Relaxed structures: Pm-3m YMg(110) on P21/m Bi2In4S9(100)

3 cells of YMg(110) on 1 of Bi2In4S9(100), with [001] along [010]; the film is strained by +3.2% and +0.7% in the plane and −1.2% along its normal. The learned potential PET-MAD placed the film on the substrate, for up to three pairs of terminations. DFT then relaxed up to 6 Å on each side of the interface, with the rest of the substrate held and the rest of the film rigid, and the same atoms of each slab alone.

The interface (8 Bi, 16 In, 15 Mg, 36 S and 15 Y atoms), relaxed in r2SCAN+rVV10:
90
Lattice="3.9248 0 0 0 16.2439 0 0 0 50.4" pbc="T T F"
S 2.929 5.551 7.268
S 0.951 9.262 7.607
In 2.913 7.963 8.243
In 0.965 4.949 8.68
S 0.971 2.602 9.385
S 0.975 6.978 10.118
In 2.934 2.28 11.018
S 2.94 15.948 10.996
S 2.946 4.433 12.353
In 0.986 6.021 12.434
Bi 0.983 10.197 12.552
Bi 0.981 15.536 12.806
S 2.945 7.961 12.937
S 2.943 11.99 12.887
S 0.981 1.847 13.023
S 2.944 16.067 14.988
S 0.981 5.819 15.064
S 0.981 9.945 15.12
Bi 2.944 2.405 15.172
Bi 2.944 7.592 15.51
In 2.944 11.81 15.561
S 0.981 13.413 15.668
S 0.981 1.923 16.982
In 0.981 15.569 16.954
S 0.981 7.913 18.131
S 2.944 11.232 18.078
S 2.944 4.731 18.16
S 2.944 15.403 18.596
In 0.981 3.848 19.388
In 0.981 10.101 19.469
In 2.944 6.976 19.631
In 2.944 13.229 19.712
S 0.981 1.673 20.505
S 0.981 12.346 20.94
S 0.981 5.844 21.023
S 2.944 9.163 20.969
In 2.944 1.508 22.146
S 2.944 15.154 22.118
S 2.944 3.663 23.432
In 0.981 5.267 23.539
Bi 0.981 9.485 23.59
Bi 0.981 14.671 23.928
S 2.944 7.131 23.98
S 2.944 11.258 24.036
S 0.981 1.01 24.112
S 0.984 4.959 26.17
S 0.985 8.957 26.215
Bi 2.951 1.85 26.268
S 2.948 15.433 26.511
Bi 2.945 6.805 26.559
In 2.952 11.042 26.832
S 0.993 1.848 28.105
In 0.975 15.581 28.374
S 1.016 13.084 28.65
In 1.02 8.191 29.176
In 2.981 12.686 30.305
S 3.012 9.944 30.407
S 3.003 15.993 30.477
S 3.014 3.566 30.76
S 1.054 7.022 31.602
Y 1.048 14.964 32.098
Y 1.052 4.303 32.238
Mg 3.016 1.569 32.29
Y 1.053 9.722 32.385
Mg 3.017 7.024 33.018
Mg 3.015 12.414 33.058
Mg 3.016 15.011 35.01
Y 1.055 1.51 35.117
Mg 3.018 4.316 35.095
Mg 3.016 9.637 35.112
Y 1.055 6.987 35.441
Y 1.052 12.338 35.428
Mg 3.017 1.544 37.916
Y 1.054 4.252 37.916
Mg 3.017 6.959 37.916
Y 1.054 9.666 37.916
Mg 3.017 12.374 37.916
Y 1.054 15.081 37.916
Mg 3.018 4.252 40.52
Mg 3.018 9.666 40.52
Mg 3.018 15.081 40.52
Y 1.05 1.542 40.582
Y 1.05 6.957 40.582
Y 1.05 12.371 40.582
Y 1.051 4.242 43.062
Y 1.051 9.657 43.062
Y 1.051 15.072 43.062
Mg 3.014 1.537 43.196
Mg 3.014 6.951 43.196
Mg 3.014 12.366 43.196

The strained slab of Pm-3m YMg(110) alone (15 Mg and 15 Y atoms), relaxed in r2SCAN+rVV10:
30
Lattice="3.9248 0 0 0 16.2439 0 0 0 24" pbc="T T F"
Mg 3.036 1.53 6.681
Mg 3.036 6.944 6.68
Mg 3.036 12.359 6.681
Y 1.074 4.238 6.849
Y 1.074 9.652 6.85
Y 1.074 15.068 6.85
Y 1.073 1.537 9.299
Y 1.073 6.952 9.299
Y 1.073 12.366 9.299
Mg 3.036 4.245 9.408
Mg 3.036 9.659 9.408
Mg 3.036 15.074 9.408
Mg 3.037 1.54 12.011
Y 1.075 4.247 12.011
Mg 3.037 6.955 12.011
Y 1.075 9.662 12.011
Mg 3.037 12.369 12.011
Y 1.075 15.076 12.011
Mg 3.038 4.247 14.616
Mg 3.038 9.662 14.616
Mg 3.038 15.076 14.616
Y 1.071 1.538 14.678
Y 1.071 6.952 14.678
Y 1.071 12.367 14.678
Y 1.071 4.238 17.158
Y 1.071 9.652 17.158
Y 1.071 15.067 17.158
Mg 3.034 1.532 17.292
Mg 3.034 6.947 17.292
Mg 3.034 12.362 17.292
